Relaxed crystal structures

BiSc6Te3 (P21/m), relaxed in r2SCAN:
{"group": "P2_1/m", "cell": {"a": 11.38, "b": 4.057, "c": 12.196, "beta": 114.57}, "sites": [["Bi", "2e", 0.0908, 0.25, 0.214], ["Sc", "2e", 0.0949, 0.25, 0.9564], ["Sc", "2e", 0.3586, 0.25, 0.4821], ["Sc", "2e", 0.5018, 0.25, 0.1013], ["Sc", "2e", 0.7065, 0.25, 0.7601], ["Sc", "2e", 0.8297, 0.25, 0.2479], ["Sc", "2e", 0.922, 0.25, 0.6024], ["Te", "2e", 0.1731, 0.25, 0.5874], ["Te", "2e", 0.4995, 0.25, 0.3346], ["Te", "2e", 0.6981, 0.25, 0.9929]]}

Y6BiSe3 (P21/m), relaxed in r2SCAN:
{"group": "P2_1/m", "cell": {"a": 12.385, "b": 4.088, "c": 12.01, "beta": 114.29}, "sites": [["Bi", "2e", 0.0567, 0.25, 0.2177], ["Y", "2e", 0.1058, 0.25, 0.973], ["Y", "2e", 0.3754, 0.25, 0.5688], ["Y", "2e", 0.4519, 0.25, 0.113], ["Y", "2e", 0.7327, 0.25, 0.7374], ["Y", "2e", 0.7702, 0.25, 0.2179], ["Y", "2e", 0.9214, 0.25, 0.5774], ["Se", "2e", 0.1589, 0.25, 0.6003], ["Se", "2e", 0.4421, 0.25, 0.3533], ["Se", "2e", 0.7196, 0.25, 0.9643]]}

BiSc6S3 (P21/m), relaxed in r2SCAN:
{"group": "P2_1/m", "cell": {"a": 11.158, "b": 3.762, "c": 10.923, "beta": 114.01}, "sites": [["Bi", "2e", 0.0643, 0.25, 0.223], ["Sc", "2e", 0.1132, 0.25, 0.9744], ["Sc", "2e", 0.3731, 0.25, 0.5549], ["Sc", "2e", 0.4426, 0.25, 0.0998], ["Sc", "2e", 0.7167, 0.25, 0.7387], ["Sc", "2e", 0.777, 0.25, 0.2209], ["Sc", "2e", 0.9187, 0.25, 0.5669], ["S", "2e", 0.163, 0.25, 0.6035], ["S", "2e", 0.4527, 0.25, 0.3483], ["S", "2e", 0.7205, 0.25, 0.9693]]}

La6BiSe3 (P21/m), relaxed in r2SCAN:
{"group": "P2_1/m", "cell": {"a": 13.136, "b": 4.364, "c": 12.786, "beta": 113.78}, "sites": [["Bi", "2e", 0.0552, 0.25, 0.2152], ["La", "2e", 0.1069, 0.25, 0.9706], ["La", "2e", 0.3849, 0.25, 0.5735], ["La", "2e", 0.4474, 0.25, 0.1198], ["La", "2e", 0.7355, 0.25, 0.7438], ["La", "2e", 0.778, 0.25, 0.2263], ["La", "2e", 0.9298, 0.25, 0.5831], ["Se", "2e", 0.164, 0.25, 0.5943], ["Se", "2e", 0.4375, 0.25, 0.3556], ["Se", "2e", 0.7208, 0.25, 0.9717]]}

Y6BiS3 (P21/m), relaxed in r2SCAN:
{"group": "P2_1/m", "cell": {"a": 12.097, "b": 4.004, "c": 11.672, "beta": 114.36}, "sites": [["Bi", "2e", 0.0604, 0.25, 0.2202], ["Y", "2e", 0.1114, 0.25, 0.9738], ["Y", "2e", 0.3773, 0.25, 0.5713], ["Y", "2e", 0.4433, 0.25, 0.111], ["Y", "2e", 0.7234, 0.25, 0.7371], ["Y", "2e", 0.7726, 0.25, 0.2208], ["Y", "2e", 0.9216, 0.25, 0.5713], ["S", "2e", 0.1593, 0.25, 0.6009], ["S", "2e", 0.4437, 0.25, 0.3545], ["S", "2e", 0.7219, 0.25, 0.9669]]}

Y6BiS3 (P21/m), relaxed in r2SCANh:
{"group": "P2_1/m", "cell": {"a": 12.097, "b": 3.99, "c": 11.688, "beta": 114.32}, "sites": [["Bi", "2e", 0.0593, 0.25, 0.2189], ["Y", "2e", 0.1121, 0.25, 0.9747], ["Y", "2e", 0.3768, 0.25, 0.571], ["Y", "2e", 0.4442, 0.25, 0.1131], ["Y", "2e", 0.7243, 0.25, 0.7373], ["Y", "2e", 0.7719, 0.25, 0.2205], ["Y", "2e", 0.9216, 0.25, 0.5719], ["S", "2e", 0.1587, 0.25, 0.6003], ["S", "2e", 0.4432, 0.25, 0.3552], ["S", "2e", 0.7211, 0.25, 0.9662]]}
